Relaxed crystal structures

Ag4W5O17 (P-1), relaxed in HSE06:
{"group": "P-1", "cell": {"a": 7.425, "b": 10.345, "c": 11.631, "alpha": 107.98, "beta": 87.78, "gamma": 116.58}, "sites": [["Ag", "2i", 0.0606, 0.2718, 0.0301], ["Ag", "2i", 0.2224, 0.3914, 0.7798], ["Ag", "2i", 0.252, 0.2095, 0.4215], ["Ag", "2i", 0.31, 0.0333, 0.1176], ["W", "2i", 0.2226, 0.0446, 0.823], ["W", "2i", 0.2146, 0.7105, 0.6864], ["W", "2i", 0.2566, 0.8744, 0.4767], ["W", "2i", 0.2648, 0.5486, 0.3518], ["W", "2i", 0.3269, 0.6912, 0.126], ["O", "2i", -0.0115, 0.1667, 0.5612], ["O", "2i", 0.0808, 0.6716, 0.1094], ["O", "2i", 0.0224, 0.0124, 0.2385], ["O", "2i", 0.08, 0.5232, 0.6965], ["O", "2i", 0.1206, 0.3622, 0.3636], ["O", "2i", 0.1818, 0.8358, 0.8302], ["O", "2i", 0.2027, 0.1031, 0.9806], ["O", "2i", 0.2131, 0.6664, 0.5076], ["O", "2i", 0.2568, 0.9083, 0.6476], ["O", "2i", 0.2692, 0.5135, 0.184], ["O", "2i", 0.3005, 0.7506, 0.3321], ["O", "2i", 0.3641, 0.2306, 0.7992], ["O", "2i", 0.3586, 0.6045, 0.9804], ["O", "2i", 0.4001, 0.0609, 0.4698], ["O", "2i", 0.4657, 0.8993, 0.1449], ["O", "2i", 0.4918, 0.4093, 0.6053], ["O", "2i", 0.4628, 0.7486, 0.7138]]}

Ag4Mo5O17 (P-1), relaxed in HSE06:
{"group": "P-1", "cell": {"a": 7.44, "b": 10.292, "c": 11.526, "alpha": 108.32, "beta": 87.29, "gamma": 116.11}, "sites": [["Ag", "2i", 0.0668, 0.2711, 0.0391], ["Ag", "2i", 0.2289, 0.399, 0.7819], ["Ag", "2i", 0.2549, 0.211, 0.4193], ["Ag", "2i", 0.3244, 0.0285, 0.1021], ["Mo", "2i", 0.2151, 0.0476, 0.8158], ["Mo", "2i", 0.2236, 0.7121, 0.689], ["Mo", "2i", 0.2464, 0.8725, 0.4753], ["Mo", "2i", 0.2741, 0.5503, 0.3537], ["Mo", "2i", 0.318, 0.6931, 0.127], ["O", "2i", -0.0045, 0.1694, 0.5603], ["O", "2i", 0.0751, 0.6678, 0.1051], ["O", "2i", 0.0293, 0.0117, 0.2373], ["O", "2i", 0.096, 0.5275, 0.6966], ["O", "2i", 0.129, 0.368, 0.364], ["O", "2i", 0.1785, 0.833, 0.8296], ["O", "2i", 0.2069, 0.1, 0.9761], ["O", "2i", 0.2164, 0.6679, 0.5083], ["O", "2i", 0.2544, 0.9101, 0.6481], ["O", "2i", 0.2699, 0.5142, 0.1851], ["O", "2i", 0.2982, 0.7507, 0.3314], ["O", "2i", 0.351, 0.2283, 0.7939], ["O", "2i", 0.3639, 0.6067, 0.9849], ["O", "2i", 0.3869, 0.0552, 0.469], ["O", "2i", 0.4607, 0.8962, 0.1494], ["O", "2i", 0.4866, 0.4086, 0.6053], ["O", "2i", 0.4703, 0.7559, 0.7158]]}

Ag4Mo5O17 (P-1), relaxed in r2SCAN:
{"group": "P-1", "cell": {"a": 7.255, "b": 10.277, "c": 11.415, "alpha": 109.15, "beta": 87.02, "gamma": 115.7}, "sites": [["Ag", "2i", 0.0579, 0.2708, 0.0325], ["Ag", "2i", 0.2207, 0.3949, 0.7726], ["Ag", "2i", 0.258, 0.2104, 0.4191], ["Ag", "2i", 0.33, 0.0213, 0.0931], ["Mo", "2i", 0.2071, 0.0501, 0.8182], ["Mo", "2i", 0.2216, 0.7129, 0.6908], ["Mo", "2i", 0.247, 0.872, 0.4735], ["Mo", "2i", 0.2779, 0.5458, 0.3509], ["Mo", "2i", 0.3227, 0.6861, 0.1208], ["O", "2i", 0.0049, 0.1733, 0.5642], ["O", "2i", 0.0687, 0.6581, 0.1025], ["O", "2i", 0.0466, 0.0107, 0.2356], ["O", "2i", 0.0875, 0.5264, 0.6986], ["O", "2i", 0.1339, 0.3623, 0.3626], ["O", "2i", 0.1759, 0.8376, 0.8351], ["O", "2i", 0.2026, 0.1044, 0.9829], ["O", "2i", 0.2172, 0.6665, 0.5079], ["O", "2i", 0.2501, 0.9109, 0.6499], ["O", "2i", 0.2772, 0.5077, 0.179], ["O", "2i", 0.3025, 0.7482, 0.3285], ["O", "2i", 0.3457, 0.233, 0.7973], ["O", "2i", 0.3706, 0.6006, 0.9738], ["O", "2i", 0.3881, 0.0572, 0.4682], ["O", "2i", 0.4607, 0.8921, 0.146], ["O", "2i", 0.472, 0.408, 0.6058], ["O", "2i", 0.4766, 0.7565, 0.7192]]}

Cu4W5O17 (P-1), relaxed in HSE06:
{"group": "P-1", "cell": {"a": 6.917, "b": 9.543, "c": 11.137, "alpha": 104.85, "beta": 93.06, "gamma": 110.28}, "sites": [["Cu", "2i", 0.1287, 0.2959, 0.0408], ["Cu", "2i", 0.2211, 0.4045, 0.8168], ["Cu", "2i", 0.2525, 0.2321, 0.4609], ["Cu", "2i", 0.2984, 0.059, 0.1536], ["W", "2i", 0.2232, 0.0534, 0.8351], ["W", "2i", 0.2231, 0.7073, 0.6962], ["W", "2i", 0.2491, 0.8806, 0.475], ["W", "2i", 0.2656, 0.5391, 0.3518], ["W", "2i", 0.3185, 0.6952, 0.1169], ["O", "2i", 0.0093, 0.1541, 0.5639], ["O", "2i", 0.0553, 0.676, 0.0905], ["O", "2i", 0.0349, -0.0063, 0.2272], ["O", "2i", 0.0891, 0.5141, 0.7075], ["O", "2i", 0.13, 0.3484, 0.3687], ["O", "2i", 0.1859, 0.8354, 0.8406], ["O", "2i", 0.2184, 0.1169, 0.9993], ["O", "2i", 0.2145, 0.6638, 0.5103], ["O", "2i", 0.2603, 0.9157, 0.6519], ["O", "2i", 0.2669, 0.5032, 0.1781], ["O", "2i", 0.2938, 0.7519, 0.3263], ["O", "2i", 0.3577, 0.2444, 0.8043], ["O", "2i", 0.3543, 0.6037, 0.9694], ["O", "2i", 0.3861, 0.0728, 0.4661], ["O", "2i", 0.4479, 0.9059, 0.1334], ["O", "2i", 0.4782, 0.4212, 0.5965], ["O", "2i", 0.4818, 0.7374, 0.7318]]}

Au4Mo5O17 (P-1), relaxed in HSE06:
{"group": "P-1", "cell": {"a": 9.434, "b": 13.235, "c": 12.457, "alpha": 117.07, "beta": 86.68, "gamma": 116.45}, "sites": [["Au", "2i", 0.0376, 0.5127, 0.2626], ["Au", "2i", 0.2836, 0.4688, 0.7298], ["Au", "2i", 0.3123, 0.189, 0.3014], ["Au", "2i", 0.1565, -0.1521, 0.2172], ["Mo", "2i", 0.2411, 0.1908, 0.705], ["Mo", "2i", 0.2718, 0.7404, 0.7445], ["Mo", "2i", 0.0934, 0.85, 0.6449], ["Mo", "2i", 0.3938, 0.5424, 0.1483], ["Mo", "2i", 0.5698, 0.8989, 0.1773], ["O", "2i", -0.084, 0.1889, 0.5025], ["O", "2i", -0.0651, 0.8109, 0.2447], ["O", "2i", -0.2076, -0.0399, 0.2769], ["O", "2i", 0.1896, 0.5701, 0.708], ["O", "2i", 0.0902, 0.1626, 0.3133], ["O", "2i", 0.2867, 0.8201, 0.8956], ["O", "2i", 0.4095, 0.1446, 0.9677], ["O", "2i", 0.0907, 0.7088, 0.6477], ["O", "2i", 0.3154, 0.9169, 0.7383], ["O", "2i", 0.3413, 0.3959, 0.1308], ["O", "2i", 0.2599, 0.5927, 0.2366], ["O", "2i", 0.4472, 0.2343, 0.7931], ["O", "2i", 0.3583, 0.52, 1.0053], ["O", "2i", 0.2119, 0.1212, 0.5528], ["O", "2i", 0.3751, 0.8779, 0.1873], ["O", "2i", 0.3792, 0.3684, 0.7526], ["O", "2i", 0.4598, 0.7694, 0.7024]]}

Au4Mo5O17 (P-1), no spin, relaxed in HSE06:
{"group": "P-1", "cell": {"a": 9.993, "b": 12.532, "c": 10.012, "alpha": 118.58, "beta": 71.65, "gamma": 128.67}, "sites": [["Au", "2i", -0.1453, 0.5166, 0.5344], ["Au", "2i", 0.2237, 0.5151, 0.7848], ["Au", "2i", 0.3634, 0.2719, 0.3802], ["Au", "2i", 0.1759, -0.1829, 0.1815], ["Mo", "2i", 0.2934, 0.2693, 0.7375], ["Mo", "2i", 0.2022, 0.7846, 0.8162], ["Mo", "2i", 0.2118, 0.9165, 0.57], ["Mo", "2i", 0.2219, 0.4497, 0.1051], ["Mo", "2i", 0.6929, 0.8445, 0.0164], ["O", "2i", -0.0032, 0.1548, 0.4155], ["O", "2i", -0.097, 0.8543, 0.3308], ["O", "2i", -0.1775, 0.0435, 0.1103], ["O", "2i", 0.1855, 0.6079, 0.6926], ["O", "2i", 0.2838, 0.1987, 0.178], ["O", "2i", 0.0788, 0.744, 0.9827], ["O", "2i", 0.5133, 0.219, 0.9438], ["O", "2i", -0.0917, 0.6436, 0.7588], ["O", "2i", 0.2433, 0.814, 0.6209], ["O", "2i", 0.2482, 0.2578, -0.0457], ["O", "2i", 0.1646, 0.5633, 0.1519], ["O", "2i", 0.3285, 0.1159, 0.6927], ["O", "2i", 0.2635, 0.4249, 0.8808], ["O", "2i", 0.4164, 0.3298, 0.5887], ["O", "2i", 0.2749, 0.8952, 0.3804], ["O", "2i", 0.5703, 0.4363, 0.8373], ["O", "2i", 0.4036, 0.8942, 0.8684]]}

Ag4Mo5O17 (P-1), relaxed in HSE06:
{"group": "P-1", "cell": {"a": 8.989, "b": 13.052, "c": 10.426, "alpha": 121.76, "beta": 66.85, "gamma": 131.41}, "sites": [["Ag", "2i", -0.1765, 0.5128, 0.541], ["Ag", "2i", 0.2221, 0.5186, 0.8081], ["Ag", "2i", 0.2444, 0.1502, 0.3455], ["Ag", "2i", 0.2483, -0.1844, 0.1725], ["Mo", "2i", 0.2465, 0.2344, 0.7421], ["Mo", "2i", 0.2778, 0.7944, 0.7861], ["Mo", "2i", 0.2604, 0.91, 0.5798], ["Mo", "2i", 0.1881, 0.437, 0.1043], ["Mo", "2i", 0.7356, 0.875, 0.0445], ["O", "2i", -0.0148, 0.1893, 0.44], ["O", "2i", -0.0083, 0.8979, 0.3091], ["O", "2i", -0.245, 0.0516, 0.1866], ["O", "2i", 0.2715, 0.6307, 0.6801], ["O", "2i", 0.1277, 0.0786, 0.1093], ["O", "2i", 0.1574, 0.7758, 0.9604], ["O", "2i", 0.504, 0.2425, 1.0011], ["O", "2i", -0.0575, 0.642, 0.7536], ["O", "2i", 0.2789, 0.7784, 0.5734], ["O", "2i", 0.2122, 0.2453, -0.0338], ["O", "2i", 0.108, 0.5407, 0.147], ["O", "2i", 0.3072, 0.1071, 0.7173], ["O", "2i", 0.2199, 0.3905, 0.8838], ["O", "2i", 0.3732, 0.2834, 0.5892], ["O", "2i", 0.3731, 0.9299, 0.406], ["O", "2i", 0.5737, 0.4326, 0.842], ["O", "2i", 0.5258, 0.9245, 0.8152]]}
